Relaxed structures: RuB

Hydrostatic pressure was applied to RuB. The atoms and the lattice relaxed at each pressure.

RuB (P-6m2), relaxed in r2SCAN (VASP):
{"group": "P-6m2", "cell": {"a": 2.859, "c": 2.847}, "sites": [["B", "1b", 0, 0, 0.5], ["Ru", "1e", "2/3", "1/3", 0]]}

RuB (P-6m2), relaxed in PBEsol (VASP):
{"group": "P-6m2", "cell": {"a": 2.84, "c": 2.84}, "sites": [["B", "1b", 0, 0, 0.5], ["Ru", "1e", "2/3", "1/3", 0]]}

RuB (P-6m2), relaxed in SOGGA (VASP):
{"group": "P-6m2", "cell": {"a": 2.83, "c": 2.837}, "sites": [["B", "1b", 0, 0, 0.5], ["Ru", "1e", "2/3", "1/3", 0]]}

RuB (P-6m2), relaxed in LDA (Quantum ESPRESSO):
{"group": "P-6m2", "cell": {"a": 2.824, "c": 2.823}, "sites": [["B", "1b", 0, 0, 0.5], ["Ru", "1e", "2/3", "1/3", 0]]}

RuB (P-6m2), relaxed in rSCAN (GPAW):
{"group": "P-6m2", "cell": {"a": 2.857, "c": 2.844}, "sites": [["B", "1b", 0, 0, 0.5], ["Ru", "1e", "2/3", "1/3", 0]]}

RuB (P-6m2), at 1.5 GPa, relaxed in r2SCAN (VASP):
{"group": "P-6m2", "cell": {"a": 2.854, "c": 2.844}, "sites": [["B", "1b", 0, 0, 0.5], ["Ru", "1e", "2/3", "1/3", 0]]}

RuB (P-6m2), at 1.5 GPa, relaxed in PBEsol (VASP):
{"group": "P-6m2", "cell": {"a": 2.835, "c": 2.837}, "sites": [["B", "1b", 0, 0, 0.5], ["Ru", "1e", "2/3", "1/3", 0]]}

RuB (P-6m2), at 1.5 GPa, relaxed in LDA (Quantum ESPRESSO):
{"group": "P-6m2", "cell": {"a": 2.82, "c": 2.82}, "sites": [["B", "1b", 0, 0, 0.5], ["Ru", "1e", "2/3", "1/3", 0]]}

RuB (P-6m2), at 1.5 GPa, relaxed in rSCAN (GPAW):
{"group": "P-6m2", "cell": {"a": 2.852, "c": 2.84}, "sites": [["B", "1b", 0, 0, 0.5], ["Ru", "1e", "2/3", "1/3", 0]]}

RuB (P-6m2), at 3 GPa, relaxed in r2SCAN (VASP):
{"group": "P-6m2", "cell": {"a": 2.85, "c": 2.84}, "sites": [["B", "1b", 0, 0, 0.5], ["Ru", "1e", "2/3", "1/3", 0]]}

RuB (P-6m2), at 3 GPa, relaxed in PBEsol (VASP):
{"group": "P-6m2", "cell": {"a": 2.831, "c": 2.834}, "sites": [["B", "1b", 0, 0, 0.5], ["Ru", "1e", "2/3", "1/3", 0]]}

RuB (P-6m2), at 3 GPa, relaxed in LDA (Quantum ESPRESSO):
{"group": "P-6m2", "cell": {"a": 2.815, "c": 2.817}, "sites": [["B", "1b", 0, 0, 0.5], ["Ru", "1e", "2/3", "1/3", 0]]}

RuB (P-6m2), at 3 GPa, relaxed in rSCAN (GPAW):
{"group": "P-6m2", "cell": {"a": 2.848, "c": 2.837}, "sites": [["B", "1b", 0, 0, 0.5], ["Ru", "1e", "2/3", "1/3", 0]]}

RuB (P-6m2), at 4.5 GPa, relaxed in r2SCAN (VASP):
{"group": "P-6m2", "cell": {"a": 2.845, "c": 2.837}, "sites": [["B", "1b", 0, 0, 0.5], ["Ru", "1e", "2/3", "1/3", 0]]}

RuB (P-6m2), at 4.5 GPa, relaxed in PBEsol (VASP):
{"group": "P-6m2", "cell": {"a": 2.826, "c": 2.83}, "sites": [["B", "1b", 0, 0, 0.5], ["Ru", "1e", "2/3", "1/3", 0]]}

RuB (P-6m2), at 4.5 GPa, relaxed in LDA (Quantum ESPRESSO):
{"group": "P-6m2", "cell": {"a": 2.811, "c": 2.814}, "sites": [["B", "1b", 0, 0, 0.5], ["Ru", "1e", "2/3", "1/3", 0]]}

RuB (P-6m2), at 4.5 GPa, relaxed in rSCAN (GPAW):
{"group": "P-6m2", "cell": {"a": 2.843, "c": 2.834}, "sites": [["B", "1b", 0, 0, 0.5], ["Ru", "1e", "2/3", "1/3", 0]]}

RuB (P-6m2), at 6 GPa, relaxed in r2SCAN (VASP):
{"group": "P-6m2", "cell": {"a": 2.84, "c": 2.834}, "sites": [["B", "1b", 0, 0, 0.5], ["Ru", "1e", "2/3", "1/3", 0]]}

RuB (P-6m2), at 6 GPa, relaxed in PBEsol (VASP):
{"group": "P-6m2", "cell": {"a": 2.822, "c": 2.827}, "sites": [["B", "1b", 0, 0, 0.5], ["Ru", "1e", "2/3", "1/3", 0]]}

RuB (P-6m2), at 6 GPa, relaxed in SOGGA (VASP):
{"group": "P-6m2", "cell": {"a": 2.813, "c": 2.824}, "sites": [["B", "1b", 0, 0, 0.5], ["Ru", "1e", "2/3", "1/3", 0]]}

RuB (P-6m2), at 6 GPa, relaxed in LDA (Quantum ESPRESSO):
{"group": "P-6m2", "cell": {"a": 2.807, "c": 2.811}, "sites": [["B", "1b", 0, 0, 0.5], ["Ru", "1e", "2/3", "1/3", 0]]}

RuB (P-6m2), at 6 GPa, relaxed in rSCAN (GPAW):
{"group": "P-6m2", "cell": {"a": 2.838, "c": 2.831}, "sites": [["B", "1b", 0, 0, 0.5], ["Ru", "1e", "2/3", "1/3", 0]]}
